Relaxed structures from a DFT study of these cases:
- H2 adsorbed on amorphous Si3N4 with 4.3 NH2 and 4.3 NH per nm², carrying the product of Mo(cht)(CO)3 → Mo(cht)(CO)2* + CO
- the reaction Mo(cht)(CO)2* + H2 → Mo(cht)(CO)2(H2) (which leaves the surface) on amorphous Si3N4 with 4.3 NH2 and 4.3 NH per nm², carrying the product of Mo(cht)(CO)3 → Mo(cht)(CO)2* + CO
- the reaction Mo(cht)(CO)2* + H2 → MoH(cht)(CO)2* + H* (with that H on an atom that held the fragment) on amorphous Si3N4 with 4.3 NH2 and 4.3 NH per nm², carrying the product of Mo(cht)(CO)3 → Mo(cht)(CO)2* + CO
- the reaction Mo(cht)(CO)2* + H2 → MoH(CO)2(cht·H)* on amorphous Si3N4 with 4.3 NH2 and 4.3 NH per nm², carrying the product of Mo(cht)(CO)3 → Mo(cht)(CO)2* + CO
- the reaction Mo(cht)(CO)2* + H2 → Mo(cht)(CO)(H2)* + CO on amorphous Si3N4 with 4.3 NH2 and 4.3 NH per nm², carrying the product of Mo(cht)(CO)3 → Mo(cht)(CO)2* + CO

They can include metastable forms and reference structures, such as a clean host or a free molecule. Learned potentials proposed many of the starting structures, and made any amorphous part.

A slab (C9H38MoN46O2Si31), relaxed in r2SCAN+rVV10 with the first 39 atoms held:
127
Lattice="10.7284 0 0 0.5929 10.8538 0 0 0 27.5" pbc="T T F"
H 2.188 4.547 6
H 5.754 2.33 6.18
H 10.494 4.26 6.169
H 3.997 7.335 6.398
H 6.981 8.052 6.418
H 3.483 2.948 6.589
H 6.258 10.457 6.727
H 5.228 4.858 6.786
Si 1.007 4.578 6.898
H 1.956 8.568 7.009
H 10.335 1.802 7.178
N 3.734 6.919 7.282
Si 5.192 1.868 7.478
N 3.711 2.662 7.536
N 8.811 6.255 7.483
H 2.967 10.382 7.474
N 5.474 0.144 7.553
H 8.732 0.884 7.606
H 11.187 8.916 7.608
N 0.959 6.191 7.706
Si 7.428 7.49 7.714
N 8.138 0.096 7.828
Si 4.791 5.75 7.882
Si 2.231 7.385 7.867
N 10.335 8.554 8.019
N 1.193 3.546 8.276
Si 10.277 6.88 8.401
N 3.258 10.443 8.433
Si 10.619 2.415 8.501
N 6.178 6.616 8.522
Si 6.696 0.455 8.708
N 6.376 2.136 8.84
Si 2.89 3.427 8.774
Si 9.291 9.658 8.783
Si 8.696 4.95 8.914
N 7.897 8.588 8.904
N 9.094 3.269 8.985
N 3.942 4.813 9.137
N 2.371 7.853 9.543
Si 2.248 0.793 9.614
N 0.528 1.137 9.567
Si 3.478 9.26 9.637
Si 7.493 3.032 9.847
N 9.789 5.976 9.786
N 7.279 4.751 9.902
N 3.066 2.259 9.996
N 4.982 8.647 9.986
Si 6.629 8.936 10.011
Si 6.411 6.205 10.219
N 7.108 10.536 10.342
N 9.652 10.501 10.314
Si 3.926 5.075 10.826
N 3.379 10.555 10.816
Si 10.514 0.275 10.91
Si 2.014 7.054 11.101
N 4.999 6.275 11.219
N 6.936 7.65 11.159
N 2.308 5.329 11.285
Si 10.042 5.75 11.442
N 7.778 2.461 11.464
Si 8.431 10.293 11.505
Si 3.643 2.445 11.621
N 4.647 3.773 11.596
Si 4.806 7.947 11.625
N 0.42 7.037 11.737
N 0.934 9.701 11.683
N 10.514 4.114 11.793
N 3.091 8.015 12.116
N 4.715 1.248 12.222
N 10.457 1.364 12.279
Si 9.419 2.789 12.276
N 8.979 8.816 12.345
Si 4.329 10.707 12.276
Si 1.438 4.26 12.398
Si 10.643 8.527 12.411
Si 6.429 1.739 12.529
H 5.086 4 12.485
N 8.764 6.052 12.539
N 2.217 2.704 12.59
Si 7.887 7.495 12.592
N 5.216 9.291 12.693
Si 2.171 9.346 12.819
N 7.247 0.268 12.863
H 6.174 9.581 12.875
H 8.482 5.279 13.135
Si 1.245 1.413 13.243
N 2.903 10.831 13.331
H 7.63 0.077 13.783
N 6.203 2.815 13.828
N 9.005 3.231 13.899
N 0.97 8.555 13.889
N 1.43 4.953 13.985
N 6.941 7.403 14.001
H 1.29 7.601 14.063
H 6.932 3.427 14.16
H 0.673 5.586 14.212
H 6.208 8.056 14.224
H 9.822 3.583 14.388
H 8.62 2.488 14.474
H 5.464 2.651 14.492
H 1.48 4.252 14.715
N 0.787 1.854 14.845
H 7.408 7.08 14.838
H 10.677 1.404 15.194
H 3.482 8.296 15.253
H 1.527 1.682 15.515
O 8.505 0.252 15.587
C 9.919 10.281 15.794
H 3.312 10.504 16
H 2.507 6.36 16.147
C 9.775 7.733 16.143
Mo 0.546 8.977 16.091
C 2.911 8.419 16.173
O 8.899 6.985 16.332
C 2.74 9.783 16.57
H 10.582 4.018 16.672
C 2.344 7.282 16.695
H 10.201 4.649 16.773
C 1.836 10.302 17.519
H 1.226 0.531 17.604
C 1.717 7.199 18.063
H 1.278 6.209 18.186
C 0.618 8.234 18.225
C 0.846 9.62 18.271
H 10.457 7.895 18.746
H 2.478 7.31 18.847
H 10.852 10.248 18.779

A slab (C9H38MoN46O2Si31), relaxed in r2SCAN+rVV10 with the first 39 atoms held:
127
Lattice="10.7284 0 0 0.5929 10.8538 0 0 0 27.5" pbc="T T F"
H 2.188 4.547 6
H 5.754 2.33 6.18
H 10.494 4.26 6.169
H 3.997 7.335 6.398
H 6.981 8.052 6.418
H 3.483 2.948 6.589
H 6.258 10.457 6.727
H 5.228 4.858 6.786
Si 1.007 4.578 6.898
H 1.956 8.568 7.009
H 10.335 1.802 7.178
N 3.734 6.919 7.282
Si 5.192 1.868 7.478
N 3.711 2.662 7.536
N 8.811 6.255 7.483
H 2.967 10.382 7.474
N 5.474 0.144 7.553
H 8.732 0.884 7.606
H 11.187 8.916 7.608
N 0.959 6.191 7.706
Si 7.428 7.49 7.714
N 8.138 0.096 7.828
Si 4.791 5.75 7.882
Si 2.231 7.385 7.867
N 10.335 8.554 8.019
N 1.193 3.546 8.276
Si 10.277 6.88 8.401
N 3.258 10.443 8.433
Si 10.619 2.415 8.501
N 6.178 6.616 8.522
Si 6.696 0.455 8.708
N 6.376 2.136 8.84
Si 2.89 3.427 8.774
Si 9.291 9.658 8.783
Si 8.696 4.95 8.914
N 7.897 8.588 8.904
N 9.094 3.269 8.985
N 3.942 4.813 9.137
N 2.371 7.853 9.543
Si 2.248 0.793 9.614
N 0.528 1.137 9.567
Si 3.478 9.26 9.636
Si 7.493 3.032 9.847
N 9.789 5.976 9.786
N 7.279 4.751 9.902
N 3.065 2.259 9.997
N 4.982 8.647 9.986
Si 6.629 8.936 10.011
Si 6.411 6.205 10.219
N 7.107 10.536 10.342
N 9.652 10.501 10.313
Si 3.927 5.075 10.826
N 3.38 10.555 10.816
Si 10.514 0.275 10.909
Si 2.015 7.054 11.101
N 4.999 6.275 11.219
N 6.936 7.65 11.159
N 2.309 5.329 11.286
Si 10.041 5.75 11.442
N 7.778 2.462 11.465
Si 8.431 10.293 11.505
Si 3.643 2.446 11.621
N 4.647 3.773 11.596
Si 4.807 7.947 11.625
N 0.421 7.036 11.737
N 0.935 9.7 11.68
N 10.514 4.113 11.794
N 3.092 8.015 12.115
N 4.715 1.248 12.223
N 10.458 1.364 12.278
Si 9.419 2.789 12.276
N 8.98 8.817 12.345
Si 4.33 10.707 12.276
Si 1.437 4.261 12.399
Si 10.644 8.527 12.41
Si 6.429 1.74 12.529
H 5.086 4.001 12.485
N 8.764 6.051 12.538
N 2.218 2.705 12.592
Si 7.887 7.496 12.592
N 5.217 9.291 12.693
Si 2.172 9.348 12.816
N 7.246 0.268 12.863
H 6.175 9.582 12.876
H 8.487 5.281 13.14
Si 1.245 1.414 13.243
N 2.903 10.832 13.33
H 7.628 0.075 13.783
N 6.203 2.815 13.828
N 9.005 3.227 13.901
N 0.974 8.556 13.886
N 1.426 4.956 13.986
N 6.944 7.405 14.003
H 1.295 7.602 14.059
H 6.931 3.428 14.16
H 0.668 5.591 14.206
H 6.213 8.059 14.229
H 9.83 3.557 14.392
H 8.613 2.48 14.468
H 5.465 2.65 14.493
H 1.471 4.257 14.718
N 0.783 1.859 14.842
H 7.41 7.073 14.837
H 10.69 1.387 15.202
H 3.497 8.328 15.251
H 1.531 1.725 15.511
O 8.492 0.223 15.581
C 9.909 10.256 15.794
H 3.289 10.53 16.002
H 2.543 6.376 16.126
C 9.811 7.679 16.11
Mo 0.549 8.965 16.088
C 2.92 8.439 16.169
O 8.961 6.896 16.273
C 2.729 9.799 16.571
C 2.365 7.291 16.681
C 1.819 10.299 17.524
H 1.191 0.527 17.612
C 1.73 7.185 18.043
H 1.294 6.191 18.148
H 8.391 9.455 18.084
C 0.624 8.211 18.217
C 0.842 9.599 18.275
H 10.465 7.862 18.733
H 7.924 9.41 18.662
H 2.485 7.288 18.834
H 10.84 10.213 18.789

A slab (C9H38MoN46O2Si31), relaxed in r2SCAN+rVV10 with the first 39 atoms held:
127
Lattice="10.7284 0 0 0.5929 10.8538 0 0 0 27.5" pbc="T T F"
H 2.188 4.547 6
H 5.754 2.33 6.18
H 10.494 4.26 6.169
H 3.997 7.335 6.398
H 6.981 8.052 6.418
H 3.483 2.948 6.589
H 6.258 10.457 6.727
H 5.228 4.858 6.786
Si 1.007 4.578 6.898
H 1.956 8.568 7.009
H 10.335 1.802 7.178
N 3.734 6.919 7.282
Si 5.192 1.868 7.478
N 3.711 2.662 7.536
N 8.811 6.255 7.483
H 2.967 10.382 7.474
N 5.474 0.144 7.553
H 8.732 0.884 7.606
H 11.187 8.916 7.608
N 0.959 6.191 7.706
Si 7.428 7.49 7.714
N 8.138 0.096 7.828
Si 4.791 5.75 7.882
Si 2.231 7.385 7.867
N 10.335 8.554 8.019
N 1.193 3.546 8.276
Si 10.277 6.88 8.401
N 3.258 10.443 8.433
Si 10.619 2.415 8.501
N 6.178 6.616 8.522
Si 6.696 0.455 8.708
N 6.376 2.136 8.84
Si 2.89 3.427 8.774
Si 9.291 9.658 8.783
Si 8.696 4.95 8.914
N 7.897 8.588 8.904
N 9.094 3.269 8.985
N 3.942 4.813 9.137
N 2.371 7.853 9.543
Si 2.253 0.794 9.615
N 0.535 1.145 9.572
Si 3.475 9.263 9.641
N 9.794 5.968 9.779
Si 7.495 3.029 9.85
N 7.279 4.75 9.904
N 3.09 2.25 9.982
N 4.975 8.649 9.996
Si 6.626 8.934 10.011
Si 6.404 6.202 10.217
N 7.108 10.534 10.339
N 9.657 10.521 10.314
Si 3.931 5.07 10.825
N 3.377 10.559 10.827
Si 10.524 0.287 10.92
Si 2.009 7.058 11.102
N 6.927 7.643 11.15
N 4.992 6.275 11.221
N 2.317 5.332 11.299
Si 10.041 5.745 11.432
N 7.789 2.449 11.468
Si 8.434 10.308 11.498
Si 3.667 2.437 11.604
N 4.669 3.767 11.581
Si 4.798 7.944 11.636
N 0.408 7.04 11.717
N 0.925 9.698 11.677
N 10.51 4.114 11.797
N 3.074 8.013 12.136
N 4.723 1.241 12.241
N 10.494 1.37 12.298
Si 9.436 2.772 12.293
N 8.951 8.811 12.315
Si 4.326 10.702 12.294
Si 1.43 4.24 12.37
Si 10.619 8.527 12.387
Si 6.446 1.741 12.549
N 2.231 2.709 12.538
H 5.118 3.988 12.467
N 8.756 6.037 12.515
Si 7.879 7.478 12.574
N 5.211 9.282 12.703
Si 2.142 9.344 12.834
N 7.329 0.313 12.877
H 6.167 9.548 12.914
H 8.455 5.269 13.104
Si 1.294 1.429 13.272
N 2.892 10.815 13.354
N 6.204 2.835 13.833
H 7.96 10.711 13.782
N 9.038 3.211 13.92
N 0.903 8.572 13.883
N 1.277 4.82 13.999
N 6.93 7.313 13.98
H 1.212 7.629 14.108
H 6.987 3.358 14.201
H 0.6 5.543 14.204
H 6.339 8.052 14.328
H 9.759 3.765 14.367
H 8.813 2.442 14.54
H 5.484 2.639 14.51
H 2.12 4.965 14.538
H 7.423 6.89 14.756
N 0.969 1.821 14.908
H 0.902 2.811 15.113
H 10.469 10.718 15.304
H 11.225 10.804 15.517
H 1.573 1.365 15.577
O 7.693 9.755 15.598
C 8.813 9.382 15.682
Mo 10.627 8.921 15.935
H 3.101 9.294 15.862
O 9.48 6.033 15.966
C 9.985 7.089 15.971
H 2.281 7.082 16.4
C 2.452 9.165 16.728
C 2.006 7.918 17.037
C 2.268 10.324 17.608
H 2.521 0.138 17.737
C 10.598 9.798 18.034
C 10.608 8.377 18.126
C 1.088 10.599 18.194
C 1.203 7.656 18.289
H 9.678 10.3 18.315
H 1.03 6.586 18.402
H 9.718 7.881 18.496
H 0.408 0.652 18.787
H 1.749 8.011 19.174

A slab (C9H38MoN46O2Si31), relaxed in r2SCAN+rVV10 with the first 39 atoms held:
127
Lattice="10.7284 0 0 0.5929 10.8538 0 0 0 27.5" pbc="T T F"
H 2.188 4.547 6
H 5.754 2.33 6.18
H 10.494 4.26 6.169
H 3.997 7.335 6.398
H 6.981 8.052 6.418
H 3.483 2.948 6.589
H 6.258 10.457 6.727
H 5.228 4.858 6.786
Si 1.007 4.578 6.898
H 1.956 8.568 7.009
H 10.335 1.802 7.178
N 3.734 6.919 7.282
Si 5.192 1.868 7.478
N 3.711 2.662 7.536
N 8.811 6.255 7.483
H 2.967 10.382 7.474
N 5.474 0.144 7.553
H 8.732 0.884 7.606
H 11.187 8.916 7.608
N 0.959 6.191 7.706
Si 7.428 7.49 7.714
N 8.138 0.096 7.828
Si 4.791 5.75 7.882
Si 2.231 7.385 7.867
N 10.335 8.554 8.019
N 1.193 3.546 8.276
Si 10.277 6.88 8.401
N 3.258 10.443 8.433
Si 10.619 2.415 8.501
N 6.178 6.616 8.522
Si 6.696 0.455 8.708
N 6.376 2.136 8.84
Si 2.89 3.427 8.774
Si 9.291 9.658 8.783
Si 8.696 4.95 8.914
N 7.897 8.588 8.904
N 9.094 3.269 8.985
N 3.942 4.813 9.137
N 2.371 7.853 9.543
Si 2.246 0.792 9.613
N 0.526 1.141 9.572
Si 3.474 9.261 9.637
Si 7.492 3.033 9.847
N 9.797 5.957 9.788
N 7.276 4.751 9.897
N 3.072 2.253 9.985
N 4.977 8.648 9.988
Si 6.626 8.938 10.008
Si 6.412 6.206 10.22
N 7.103 10.538 10.339
N 9.649 10.503 10.314
Si 3.929 5.079 10.822
N 3.373 10.555 10.817
Si 10.509 0.279 10.914
Si 2.004 7.066 11.096
N 5.001 6.276 11.223
N 6.93 7.656 11.158
N 2.315 5.342 11.289
N 7.773 2.468 11.469
Si 10.044 5.76 11.457
Si 8.424 10.299 11.504
Si 3.643 2.44 11.608
N 4.642 3.771 11.592
Si 4.803 7.949 11.626
N 0.402 7.071 11.688
N 0.931 9.71 11.691
N 10.519 4.129 11.869
N 3.085 8.011 12.125
N 4.707 1.244 12.221
N 10.446 1.366 12.285
Si 9.408 2.79 12.3
N 8.964 8.827 12.346
Si 4.313 10.705 12.281
Si 1.455 4.271 12.397
Si 10.628 8.537 12.402
Si 6.417 1.742 12.528
H 5.095 3.987 12.477
N 8.745 6.056 12.526
N 2.211 2.695 12.556
Si 7.879 7.502 12.591
N 5.208 9.292 12.698
Si 2.154 9.335 12.835
N 7.238 0.275 12.862
H 6.166 9.59 12.867
Si 1.243 1.424 13.231
H 8.513 5.307 13.171
N 2.885 10.827 13.338
H 7.613 0.076 13.783
N 6.173 2.822 13.823
N 8.961 3.204 13.923
N 1.503 5.12 13.912
N 0.938 8.543 13.89
N 6.935 7.408 14.005
H 2.423 5.491 14.123
H 1.183 7.564 14.068
H 6.909 3.417 14.173
H 6.227 8.086 14.238
H 9.784 3.5 14.437
H 8.564 2.439 14.462
H 5.446 2.626 14.492
H 1.174 4.6 14.716
N 0.795 1.964 14.807
H 7.411 7.084 14.837
H 0.079 1.413 15.269
H 3.494 8.418 15.293
H 1.587 2.038 15.434
O 8.42 0.256 15.587
C 9.864 10.311 15.775
H 3.233 10.646 15.942
Mo 0.523 9.047 16.082
C 9.774 7.77 16.152
C 2.906 8.557 16.2
H 2.582 6.483 16.271
O 8.91 7.013 16.348
C 2.687 9.929 16.54
C 2.371 7.425 16.765
H 9.329 2.265 17.286
H 9.621 2.931 17.441
H 1.122 0.683 17.513
C 1.766 10.453 17.469
C 1.723 7.366 18.123
C 0.597 8.377 18.238
C 0.794 9.77 18.243
H 1.304 6.369 18.266
H 10.782 10.395 18.728
H 10.441 8.035 18.765
H 2.466 7.515 18.918

A slab (C9H36MoN46O2Si31), relaxed in r2SCAN+rVV10 with the first 39 atoms held:
125
Lattice="10.7284 0 0 0.5929 10.8538 0 0 0 27.5" pbc="T T F"
H 2.188 4.547 6
H 5.754 2.33 6.18
H 10.494 4.26 6.169
H 3.997 7.335 6.398
H 6.981 8.052 6.418
H 3.483 2.948 6.589
H 6.258 10.457 6.727
H 5.228 4.858 6.786
Si 1.007 4.578 6.898
H 1.956 8.568 7.009
H 10.335 1.802 7.178
N 3.734 6.919 7.282
Si 5.192 1.868 7.478
N 3.711 2.662 7.536
N 8.811 6.255 7.483
H 2.967 10.382 7.474
N 5.474 0.144 7.553
H 8.732 0.884 7.606
H 11.187 8.916 7.608
N 0.959 6.191 7.706
Si 7.428 7.49 7.714
N 8.138 0.096 7.828
Si 4.791 5.75 7.882
Si 2.231 7.385 7.867
N 10.335 8.554 8.019
N 1.193 3.546 8.276
Si 10.277 6.88 8.401
N 3.258 10.443 8.433
Si 10.619 2.415 8.501
N 6.178 6.616 8.522
Si 6.696 0.455 8.708
N 6.376 2.136 8.84
Si 2.89 3.427 8.774
Si 9.291 9.658 8.783
Si 8.696 4.95 8.914
N 7.897 8.588 8.904
N 9.094 3.269 8.985
N 3.942 4.813 9.137
N 2.371 7.853 9.543
Si 2.246 0.792 9.613
N 0.526 1.14 9.572
Si 3.474 9.261 9.637
Si 7.492 3.033 9.847
N 9.797 5.957 9.788
N 7.276 4.751 9.897
N 3.072 2.254 9.986
N 4.977 8.648 9.987
Si 6.626 8.938 10.008
Si 6.412 6.206 10.22
N 7.103 10.538 10.339
N 9.649 10.503 10.315
Si 3.929 5.078 10.822
N 3.373 10.556 10.817
Si 10.509 0.279 10.914
Si 2.004 7.066 11.096
N 5 6.276 11.223
N 6.93 7.656 11.158
N 2.315 5.342 11.29
N 7.773 2.468 11.469
Si 10.044 5.761 11.457
Si 8.424 10.299 11.504
Si 3.642 2.44 11.608
N 4.641 3.771 11.592
Si 4.803 7.95 11.626
N 0.402 7.072 11.688
N 0.931 9.71 11.691
N 10.519 4.129 11.869
N 3.085 8.011 12.125
N 4.706 1.244 12.222
N 10.447 1.366 12.285
Si 9.408 2.789 12.299
N 8.964 8.827 12.347
Si 4.313 10.705 12.281
Si 1.455 4.272 12.397
Si 10.628 8.537 12.402
Si 6.417 1.742 12.528
H 5.094 3.987 12.478
N 8.745 6.056 12.526
N 2.211 2.696 12.558
Si 7.878 7.502 12.591
N 5.208 9.292 12.698
Si 2.154 9.335 12.835
N 7.238 0.275 12.862
H 6.166 9.591 12.868
Si 1.243 1.424 13.231
H 8.515 5.307 13.172
N 2.884 10.828 13.338
H 7.614 0.078 13.783
N 6.175 2.824 13.822
N 8.963 3.202 13.923
N 1.501 5.123 13.911
N 0.938 8.543 13.89
N 6.932 7.405 14.003
H 2.423 5.486 14.128
H 1.184 7.564 14.068
H 6.913 3.418 14.169
H 6.226 8.084 14.237
H 9.789 3.491 14.436
H 8.565 2.436 14.459
H 5.457 2.622 14.5
H 1.16 4.611 14.716
N 0.795 1.961 14.81
H 7.407 7.079 14.835
H 0.095 1.391 15.274
H 3.492 8.423 15.296
H 1.592 2.042 15.43
O 8.43 0.272 15.586
C 9.867 10.32 15.774
H 3.227 10.651 15.946
C 9.77 7.771 16.148
Mo 0.521 9.048 16.081
C 2.903 8.56 16.203
H 2.582 6.486 16.272
O 8.907 7.014 16.341
C 2.681 9.932 16.543
C 2.369 7.427 16.767
H 1.113 0.683 17.518
C 1.757 10.453 17.472
C 1.719 7.367 18.124
C 0.591 8.376 18.236
C 0.786 9.768 18.244
H 1.303 6.369 18.267
H 10.775 10.392 18.733
H 10.435 8.031 18.762
H 2.462 7.52 18.92

A slab (C9H38MoN46O2Si31), relaxed in r2SCAN+rVV10 with the first 39 atoms held:
127
Lattice="10.7284 0 0 0.5929 10.8538 0 0 0 27.5" pbc="T T F"
H 2.188 4.547 6
H 5.754 2.33 6.18
H 10.494 4.26 6.169
H 3.997 7.335 6.398
H 6.981 8.052 6.418
H 3.483 2.948 6.589
H 6.258 10.457 6.727
H 5.228 4.858 6.786
Si 1.007 4.578 6.898
H 1.956 8.568 7.009
H 10.335 1.802 7.178
N 3.734 6.919 7.282
Si 5.192 1.868 7.478
N 3.711 2.662 7.536
N 8.811 6.255 7.483
H 2.967 10.382 7.474
N 5.474 0.144 7.553
H 8.732 0.884 7.606
H 11.187 8.916 7.608
N 0.959 6.191 7.706
Si 7.428 7.49 7.714
N 8.138 0.096 7.828
Si 4.791 5.75 7.882
Si 2.231 7.385 7.867
N 10.335 8.554 8.019
N 1.193 3.546 8.276
Si 10.277 6.88 8.401
N 3.258 10.443 8.433
Si 10.619 2.415 8.501
N 6.178 6.616 8.522
Si 6.696 0.455 8.708
N 6.376 2.136 8.84
Si 2.89 3.427 8.774
Si 9.291 9.658 8.783
Si 8.696 4.95 8.914
N 7.897 8.588 8.904
N 9.094 3.269 8.985
N 3.942 4.813 9.137
N 2.371 7.853 9.543
Si 2.248 0.794 9.614
N 0.528 1.137 9.567
Si 3.478 9.26 9.637
Si 7.493 3.032 9.847
N 9.789 5.976 9.786
N 7.279 4.751 9.901
N 3.065 2.26 9.998
N 4.982 8.647 9.986
Si 6.629 8.936 10.011
Si 6.411 6.205 10.219
N 7.108 10.536 10.341
N 9.653 10.501 10.313
Si 3.926 5.075 10.826
N 3.379 10.555 10.816
Si 10.515 0.275 10.909
Si 2.014 7.054 11.101
N 4.999 6.275 11.219
N 6.936 7.65 11.159
N 2.308 5.329 11.286
Si 10.041 5.75 11.442
N 7.778 2.462 11.464
Si 8.432 10.293 11.504
Si 3.644 2.446 11.622
N 4.648 3.773 11.597
Si 4.806 7.947 11.625
N 0.42 7.036 11.737
N 0.935 9.7 11.682
N 10.514 4.114 11.795
N 3.091 8.015 12.116
N 4.716 1.248 12.222
N 10.46 1.364 12.278
Si 9.419 2.788 12.276
N 8.979 8.817 12.344
Si 4.33 10.707 12.275
Si 1.437 4.262 12.4
Si 10.643 8.527 12.41
Si 6.43 1.74 12.529
H 5.086 4 12.486
N 8.763 6.051 12.538
N 2.219 2.706 12.594
Si 7.887 7.495 12.592
N 5.216 9.291 12.692
Si 2.172 9.347 12.818
N 7.252 0.271 12.86
H 6.173 9.58 12.879
H 8.488 5.281 13.141
Si 1.246 1.414 13.243
N 2.904 10.831 13.331
H 7.618 0.065 13.783
N 6.201 2.816 13.828
N 9.004 3.225 13.902
N 0.97 8.557 13.888
N 1.426 4.961 13.985
N 6.943 7.405 14.002
H 1.291 7.605 14.065
H 6.93 3.429 14.16
H 0.662 5.588 14.206
H 6.22 8.066 14.235
H 9.832 3.544 14.395
H 8.606 2.479 14.464
H 5.475 2.635 14.502
H 1.483 4.266 14.72
N 0.782 1.861 14.841
H 7.406 7.064 14.834
H 10.707 1.367 15.211
H 3.488 8.384 15.269
H 5.67 10.614 15.354
H 1.538 1.754 15.507
O 8.438 0.201 15.608
H 6.339 10.774 15.638
C 9.866 10.241 15.802
H 3.23 10.579 16.024
H 2.562 6.411 16.131
C 9.79 7.673 16.112
Mo 0.523 8.967 16.089
C 2.902 8.48 16.183
O 8.939 6.895 16.285
C 2.681 9.835 16.587
C 2.364 7.321 16.687
C 1.758 10.317 17.538
H 1.112 0.544 17.631
C 1.722 7.2 18.045
H 1.303 6.198 18.145
C 0.597 8.206 18.213
C 0.789 9.597 18.281
H 10.442 7.838 18.723
H 2.47 7.314 18.841
H 10.78 10.197 18.802

A slab (C9H38MoN46O2Si31), relaxed in r2SCAN+rVV10 with the first 39 atoms held:
127
Lattice="10.7284 0 0 0.5929 10.8538 0 0 0 27.5" pbc="T T F"
H 2.188 4.547 6
H 5.754 2.33 6.18
H 10.494 4.26 6.169
H 3.997 7.335 6.398
H 6.981 8.052 6.418
H 3.483 2.948 6.589
H 6.258 10.457 6.727
H 5.228 4.858 6.786
Si 1.007 4.578 6.898
H 1.956 8.568 7.009
H 10.335 1.802 7.178
N 3.734 6.919 7.282
Si 5.192 1.868 7.478
N 3.711 2.662 7.536
N 8.811 6.255 7.483
H 2.967 10.382 7.474
N 5.474 0.144 7.553
H 8.732 0.884 7.606
H 11.187 8.916 7.608
N 0.959 6.191 7.706
Si 7.428 7.49 7.714
N 8.138 0.096 7.828
Si 4.791 5.75 7.882
Si 2.231 7.385 7.867
N 10.335 8.554 8.019
N 1.193 3.546 8.276
Si 10.277 6.88 8.401
N 3.258 10.443 8.433
Si 10.619 2.415 8.501
N 6.178 6.616 8.522
Si 6.696 0.455 8.708
N 6.376 2.136 8.84
Si 2.89 3.427 8.774
Si 9.291 9.658 8.783
Si 8.696 4.95 8.914
N 7.897 8.588 8.904
N 9.094 3.269 8.985
N 3.942 4.813 9.137
N 2.371 7.853 9.543
Si 2.248 0.793 9.614
N 0.528 1.137 9.567
Si 3.478 9.26 9.637
Si 7.493 3.032 9.847
N 9.789 5.976 9.786
N 7.279 4.751 9.902
N 3.065 2.259 9.997
N 4.982 8.647 9.986
Si 6.629 8.936 10.011
Si 6.411 6.205 10.219
N 7.107 10.536 10.342
N 9.652 10.502 10.314
Si 3.927 5.075 10.826
N 3.38 10.555 10.816
Si 10.514 0.275 10.909
Si 2.015 7.054 11.101
N 4.999 6.275 11.219
N 6.936 7.65 11.159
N 2.309 5.33 11.286
Si 10.042 5.75 11.442
N 7.778 2.462 11.465
Si 8.431 10.293 11.505
Si 3.643 2.446 11.621
N 4.647 3.773 11.596
Si 4.807 7.947 11.625
N 0.421 7.037 11.737
N 0.935 9.7 11.68
N 10.514 4.114 11.794
N 3.092 8.015 12.115
N 4.716 1.248 12.223
N 10.458 1.364 12.278
Si 9.419 2.789 12.276
N 8.979 8.817 12.345
Si 4.33 10.707 12.276
Si 1.438 4.261 12.399
Si 10.644 8.527 12.41
Si 6.429 1.74 12.529
H 5.087 4.001 12.484
N 8.764 6.051 12.538
N 2.218 2.705 12.592
Si 7.887 7.495 12.592
N 5.217 9.291 12.693
Si 2.172 9.348 12.816
N 7.247 0.269 12.863
H 6.175 9.582 12.876
H 8.488 5.281 13.14
Si 1.245 1.414 13.243
N 2.902 10.832 13.33
H 7.628 0.075 13.783
N 6.202 2.815 13.828
N 9.004 3.228 13.901
N 0.973 8.556 13.886
N 1.428 4.956 13.986
N 6.944 7.403 14.002
H 1.293 7.602 14.06
H 6.929 3.43 14.16
H 0.67 5.59 14.207
H 6.214 8.059 14.23
H 9.83 3.557 14.392
H 8.61 2.483 14.468
H 5.463 2.651 14.492
H 1.475 4.256 14.717
N 0.782 1.86 14.841
H 7.408 7.068 14.836
H 10.689 1.389 15.201
H 3.501 8.354 15.241
H 1.529 1.725 15.512
O 8.492 0.222 15.583
C 9.91 10.256 15.794
H 3.285 10.549 16.011
H 2.561 6.39 16.105
C 9.809 7.681 16.115
Mo 0.551 8.965 16.088
C 2.926 8.454 16.161
O 8.956 6.903 16.279
C 2.728 9.811 16.573
C 2.379 7.3 16.667
C 1.817 10.299 17.53
H 1.183 0.526 17.628
C 1.749 7.181 18.031
H 1.32 6.183 18.131
H 8.41 9.457 18.134
C 0.637 8.199 18.213
C 0.843 9.587 18.277
H 10.482 7.84 18.731
H 7.987 9.375 18.741
H 2.505 7.284 18.82
H 10.838 10.194 18.795
